Relaxed structures: P21/c Bi2O3(010) on R-3m Bi2Te2Se(0001)

2 cells of Bi2O3(010) on 5 of Bi2Te2Se(0001), with [001] along [10-10]; the film is strained by +3.6% and −3.9% in the plane and +0.8% along its normal. The learned potential PET-MAD placed the film on the substrate, for up to three pairs of terminations. DFT then relaxed up to 6 Å on each side of the interface, with the rest of the substrate held and the rest of the film rigid, and the same atoms of each slab alone.

The interface (70 Bi, 60 O, 15 Se and 30 Te atoms), relaxed in r2SCAN+rVV10:
175
Lattice="0 7.4588 0 -10.7658 -3.7294 0 0 0 64" pbc="T T F"
Te -10.757 -3.725 7.006
Te -8.604 0.005 7.006
Te -4.298 0.005 7.006
Te -6.451 3.734 7.006
Te -2.145 3.734 7.006
Bi -8.606 -2.481 8.761
Bi -10.759 1.248 8.761
Bi -6.453 1.248 8.761
Bi -2.147 1.248 8.761
Bi -4.3 4.977 8.761
Se -10.761 -1.24 10.612
Se -6.455 -1.24 10.612
Se -8.608 2.49 10.612
Se -4.302 2.49 10.612
Se -2.148 6.219 10.612
Bi -8.613 0 12.448
Bi -4.306 0 12.448
Bi 0 0 12.448
Bi -6.46 3.729 12.448
Bi -2.153 3.729 12.448
Te -8.613 -2.486 14.207
Te -6.46 1.243 14.207
Te -2.153 1.243 14.207
Te -4.306 4.973 14.207
Te 0 4.973 14.207
Te -6.46 -1.243 17.312
Te -8.613 2.486 17.312
Te -4.306 2.486 17.312
Te 0 2.486 17.312
Te -2.153 6.216 17.312
Bi -8.613 0 19.07
Bi -4.306 0 19.07
Bi 0 0 19.07
Bi -6.46 3.729 19.07
Bi -2.153 3.729 19.07
Se -8.613 -2.486 20.917
Se -6.46 1.243 20.917
Se -2.153 1.243 20.917
Se -4.306 4.973 20.917
Se 0 4.973 20.917
Bi -6.46 -1.243 22.763
Bi -8.613 2.486 22.763
Bi -4.306 2.486 22.763
Bi 0 2.486 22.763
Bi -2.153 6.216 22.763
Te -8.613 0 24.522
Te -4.306 0 24.522
Te 0 0 24.522
Te -6.46 3.729 24.522
Te -2.153 3.729 24.522
Te -8.613 -2.486 27.627
Te -6.46 1.243 27.627
Te -2.153 1.243 27.627
Te -4.306 4.973 27.627
Te 0 4.972 27.627
Bi -6.46 -1.243 29.385
Bi -8.613 2.486 29.385
Bi -4.306 2.486 29.385
Bi 0 2.486 29.385
Bi -2.153 6.216 29.385
Se -8.613 -0.006 31.23
Se -4.329 -0.024 31.234
Se -6.443 3.716 31.242
Se -2.14 3.734 31.222
Se -0.017 7.445 31.227
Bi -8.616 -2.495 33.036
Bi -10.748 1.215 33.049
Bi -2.205 1.22 33.047
Bi -6.418 1.246 33.125
Bi -4.343 4.975 33.119
Te -6.521 -1.269 34.843
Te -0.036 2.413 34.762
Te -8.6 2.501 34.83
Te -2.11 6.218 34.806
Te -4.296 2.473 34.902
O -8.21 -1.261 37.513
O -2.824 4.257 37.549
Bi -9.688 0.241 37.651
Bi -4.266 5.793 37.651
O -0.298 2.743 38.72
O -5.704 4.604 38.678
Bi -1.369 0.466 38.77
Bi -6.769 2.348 38.759
O -5.66 -0.022 38.956
O -0.29 5.585 38.984
O -3.086 -0.989 39.328
O -8.476 0.886 39.331
Bi -7.31 -1.58 39.406
Bi -1.924 3.976 39.445
O -2.883 1.737 39.569
O -8.282 3.615 39.554
Bi -4.421 0.463 40.611
O -5.839 2.216 40.643
Bi -9.794 2.332 40.624
O -0.449 0.356 40.658
O -5.787 -1.519 41.58
O -0.391 4.076 41.59
Bi -9.786 -1.33 41.68
Bi -4.411 4.268 41.681
O -8.322 -0.059 42.768
O -2.943 5.532 42.764
Bi -1.813 0.34 42.852
Bi -7.197 2.201 42.853
O -8.401 -2.876 42.992
O -3.018 2.718 42.992
O -0.197 1.873 43.4
O -5.58 3.738 43.4
Bi -6.784 -1.327 43.556
O -5.657 0.925 43.623
Bi -1.401 4.267 43.556
O -0.274 6.519 43.623
Bi -4.189 2.22 44.724
Bi -9.572 4.085 44.724
O -2.784 0.518 44.85
O -8.167 2.382 44.85
O -8.165 -1.343 45.598
O -2.783 4.251 45.598
Bi -9.573 0.358 45.727
Bi -4.19 5.952 45.727
O -0.278 2.789 46.826
O -5.661 4.654 46.826
Bi -1.4 0.539 46.893
Bi -6.783 2.404 46.893
O -5.579 0.009 47.05
O -0.196 5.604 47.05
O -3.018 -1.01 47.46
O -8.401 0.854 47.46
Bi -7.196 -1.539 47.617
Bi -1.813 4.055 47.617
O -2.941 1.804 47.684
O -8.324 3.668 47.684
Bi -4.405 0.507 48.783
Bi -9.788 2.372 48.783
O -0.432 0.341 48.91
O -5.814 2.206 48.91
O -5.814 -1.523 49.66
O -0.431 4.071 49.66
Bi -9.789 -1.357 49.787
Bi -4.406 4.237 49.787
O -8.323 -0.061 50.886
O -2.94 5.533 50.886
Bi -1.811 0.326 50.953
Bi -7.194 2.191 50.953
O -8.401 -2.876 51.112
O -3.018 2.718 51.112
O -0.197 1.873 51.521
O -5.58 3.738 51.521
Bi -6.784 -1.327 51.677
O -5.657 0.925 51.743
Bi -1.401 4.267 51.677
O -0.274 6.519 51.743
Bi -4.191 2.194 52.827
Bi -9.574 4.058 52.827
O -2.813 0.511 52.935
O -8.196 2.376 52.935
Bi -4.178 -1.442 53.925
O -8.142 -1.348 53.86
Bi -9.561 0.423 53.925
O -2.759 4.246 53.86
O -0.345 2.847 54.926
O -5.728 4.711 54.926
Bi -1.29 0.601 55.113
Bi -6.673 2.465 55.113
O -5.478 -0.016 55.254
O -0.095 5.578 55.254
O -2.911 -1.002 55.568
O -8.293 0.862 55.568
Bi -7.225 -1.469 55.753
Bi -1.842 4.125 55.753
O -2.902 1.842 55.862
O -8.285 3.707 55.862
Bi -4.315 0.675 56.928
Bi -9.698 2.54 56.928
O -0.372 0.312 57.003
O -5.755 2.177 57.003

The strained slab of P21/c Bi2O3(010) alone (40 Bi and 60 O atoms), relaxed in r2SCAN+rVV10:
100
Lattice="0 7.4588 0 -10.7658 -3.7294 0 0 0 33.6" pbc="T T F"
O -8.223 -1.318 7.066
Bi -9.675 0.178 7.144
O -2.84 4.277 7.066
Bi -4.292 5.773 7.144
O -0.314 2.738 8.213
O -5.697 4.602 8.212
Bi -1.385 0.46 8.312
Bi -6.768 2.324 8.312
O -5.682 -0.029 8.493
O -0.298 5.565 8.493
O -3.121 -0.996 8.816
O -8.505 0.869 8.816
Bi -7.312 -1.605 8.952
Bi -1.929 3.99 8.952
O -2.888 1.727 9.12
O -8.271 3.592 9.119
Bi -4.427 0.434 10.142
Bi -9.81 2.299 10.142
O -0.461 0.324 10.191
O -5.844 2.189 10.191
O -5.785 -1.541 11.13
O -0.402 4.053 11.13
Bi -9.794 -1.349 11.23
Bi -4.411 4.245 11.23
O -8.328 -0.081 12.306
O -2.945 5.513 12.306
Bi -1.82 0.319 12.401
Bi -7.203 2.184 12.401
O -8.407 -2.897 12.539
O -3.024 2.697 12.539
O -0.203 1.852 12.947
O -5.586 3.717 12.947
Bi -6.79 -1.348 13.103
Bi -1.407 4.246 13.103
O -5.663 0.904 13.17
O -0.28 6.498 13.17
Bi -4.196 2.2 14.271
Bi -9.578 4.064 14.271
O -2.79 0.497 14.397
O -8.173 2.362 14.397
O -8.171 -1.364 15.145
O -2.789 4.23 15.145
Bi -9.579 0.337 15.274
Bi -4.196 5.931 15.274
Bi -1.406 0.519 16.44
Bi -6.789 2.384 16.44
O -0.284 2.768 16.373
O -5.667 4.633 16.373
O -5.585 -0.011 16.597
O -0.202 5.583 16.597
O -3.024 -1.031 17.007
O -8.407 0.834 17.007
Bi -7.202 -1.559 17.164
O -2.947 1.783 17.231
O -8.33 3.648 17.231
Bi -1.819 4.035 17.164
Bi -4.411 0.486 18.33
Bi -9.794 2.351 18.33
O -0.438 0.321 18.457
O -5.821 2.185 18.457
O -5.82 -1.544 19.207
O -0.437 4.05 19.207
Bi -9.795 -1.378 19.334
Bi -4.412 4.216 19.334
O -8.329 -0.081 20.433
O -2.946 5.513 20.433
Bi -1.817 0.306 20.5
Bi -7.2 2.17 20.5
O -8.407 -2.897 20.659
O -3.024 2.697 20.659
O -0.203 1.852 21.068
O -5.586 3.717 21.068
Bi -6.79 -1.348 21.224
Bi -1.407 4.246 21.224
O -5.663 0.904 21.29
O -0.28 6.498 21.29
Bi -4.197 2.173 22.374
Bi -9.58 4.038 22.374
O -2.819 0.49 22.482
O -8.202 2.355 22.482
O -8.148 -1.369 23.407
O -2.765 4.226 23.407
Bi -9.567 0.402 23.472
Bi -4.184 5.996 23.472
O -0.351 2.826 24.473
O -5.734 4.691 24.473
Bi -1.296 0.58 24.66
Bi -6.679 2.445 24.66
O -5.484 -0.036 24.801
O -0.101 5.558 24.801
O -8.3 0.842 25.115
O -2.917 6.436 25.115
Bi -7.231 -1.489 25.3
Bi -1.848 4.105 25.3
O -2.908 1.821 25.409
O -8.291 3.686 25.409
O -0.379 0.292 26.55
Bi -4.321 0.655 26.475
O -5.761 2.156 26.55
Bi -9.704 2.52 26.475
